Relaxed surfaces of SiZrAs (P4/nmm)

Miller indices refer to the conventional cell with roughly a = 3.6 Å, c = 8.1 Å. A slab's termination, or an adsorbate's site, needn't be the most stable one. Unless it was free, the lattice is the bulk crystal's, which may come from another functional.

A (001) slab (4 As, 4 Si and 4 Zr atoms), relaxed in RPBE:
12
Lattice="3.6413 0 0 0 3.6413 0 0 0 29.8724" pbc="T T F"
As 2.731 2.731 7.649
Zr 0.91 0.91 8.537
Si 2.731 0.91 10.754
Si 0.91 2.731 10.754
Zr 2.731 2.731 12.94
As 0.91 0.91 13.964
As 2.731 2.731 15.908
Zr 0.91 0.91 16.932
Si 2.731 0.91 19.118
Si 0.91 2.731 19.118
Zr 2.731 2.731 21.335
As 0.91 0.91 22.223

A (001) slab with H added as an adsorbate (16 As, 1 H, 16 Si and 16 Zr atoms), relaxed in RPBE with the first 24 atoms held:
49
Lattice="7.2826 0 0 0 7.2826 0 0 0 29.8724" pbc="T T F"
As 2.731 2.731 6.399
As 6.372 2.731 6.399
As 2.731 6.372 6.399
As 6.372 6.372 6.399
Zr 0.91 0.91 7.287
Zr 4.552 0.91 7.287
Zr 0.91 4.552 7.287
Zr 4.552 4.552 7.287
Si 2.731 0.91 9.504
Si 6.372 0.91 9.504
Si 0.91 2.731 9.504
Si 4.552 2.731 9.504
Si 2.731 4.552 9.504
Si 6.372 4.552 9.504
Si 0.91 6.372 9.504
Si 4.552 6.372 9.504
Zr 2.731 2.731 11.69
Zr 6.372 2.731 11.69
Zr 2.731 6.372 11.69
Zr 6.372 6.372 11.69
As 0.91 0.91 12.714
As 4.552 0.91 12.714
As 0.91 4.552 12.714
As 4.552 4.552 12.714
As 2.732 2.732 14.652
As 6.371 2.732 14.652
As 2.732 6.371 14.652
As 6.371 6.371 14.652
Zr 0.91 0.91 15.677
Zr 4.552 0.91 15.686
Zr 0.91 4.552 15.686
Zr 4.552 4.552 15.676
Si 2.719 0.91 17.875
Si 6.384 0.91 17.875
Si 0.91 2.719 17.875
Si 4.552 2.737 17.867
Si 2.737 4.552 17.867
Si 6.366 4.552 17.867
Si 0.91 6.384 17.875
Si 4.552 6.366 17.867
Zr 2.744 2.744 20.09
Zr 6.36 2.744 20.09
Zr 2.744 6.36 20.09
Zr 6.36 6.36 20.09
As 4.552 0.91 20.946
As 0.91 4.552 20.946
As 4.552 4.552 21.001
As 0.91 0.91 21.168
H 0.91 0.91 22.695
